Relaxed surfaces of LuRu2Si2 (I4/mmm)

Miller indices refer to the conventional cell with roughly a = 4.1 Å, c = 9.4 Å. A slab's termination, or an adsorbate's site, needn't be the most stable one. Unless it was free, the lattice is the bulk crystal's, which may come from another functional.

A (105) slab (12 Lu, 24 Ru and 24 Si atoms), relaxed in r2SCAN:
60
Lattice="8.279 0 0 -2.0697 11.3669 0 0 0 25.5142" pbc="T T F"
Si 2.096 2.53 7.93
Si 6.183 2.528 7.927
Lu 0 0.252 8.058
Ru 2.072 4.84 8.147
Ru 6.207 4.838 8.139
Ru -0.001 2.961 8.896
Ru 4.14 2.941 8.953
Si -0.002 5.373 9.038
Si 4.142 5.316 9.085
Lu 2.081 7.511 9.588
Lu 6.197 7.508 9.606
Si 0.018 9.953 9.562
Si 4.122 9.95 9.561
Ru 2.077 0.972 9.698
Ru 6.201 0.97 9.696
Ru 6.209 10.433 10.584
Ru 2.07 10.469 10.57
Si 4.14 1.445 10.762
Si -0.001 1.456 10.755
Lu 2.069 3.862 10.912
Lu 6.21 3.859 10.912
Si 0 6.251 11.33
Si 4.14 6.25 11.35
Ru -0.005 8.596 11.488
Ru 4.145 8.599 11.494
Ru 2.068 6.723 12.36
Ru 6.211 6.707 12.371
Si 2.067 9.098 12.497
Si 6.212 9.063 12.536
Lu 2.066 0.058 12.757
Lu 6.213 0.063 12.758
Si -0.002 2.425 12.978
Si 4.142 2.39 13.017
Ru -0.001 4.781 13.143
Ru 4.141 4.765 13.155
Ru 2.065 2.89 14.02
Ru 6.214 2.892 14.026
Si 2.069 5.238 14.164
Si 6.21 5.237 14.184
Lu -0.001 7.629 14.602
Lu 4.14 7.626 14.603
Si 2.069 10.043 14.753
Si 6.21 10.032 14.759
Ru 4.139 1.02 14.944
Ru 0 1.055 14.93
Ru 0.008 10.518 15.819
Ru 4.132 10.516 15.816
Lu 0.012 3.981 15.908
Lu 4.128 3.978 15.927
Si 2.087 1.538 15.953
Si 6.192 1.535 15.952
Si 2.067 6.172 16.429
Si 6.212 6.115 16.476
Ru 2.069 8.547 16.561
Ru 6.21 8.528 16.618
Ru 4.138 6.648 17.368
Ru 0.002 6.65 17.375
Lu 6.209 11.237 17.457
Si 0.026 8.96 17.587
Si 4.114 8.958 17.584
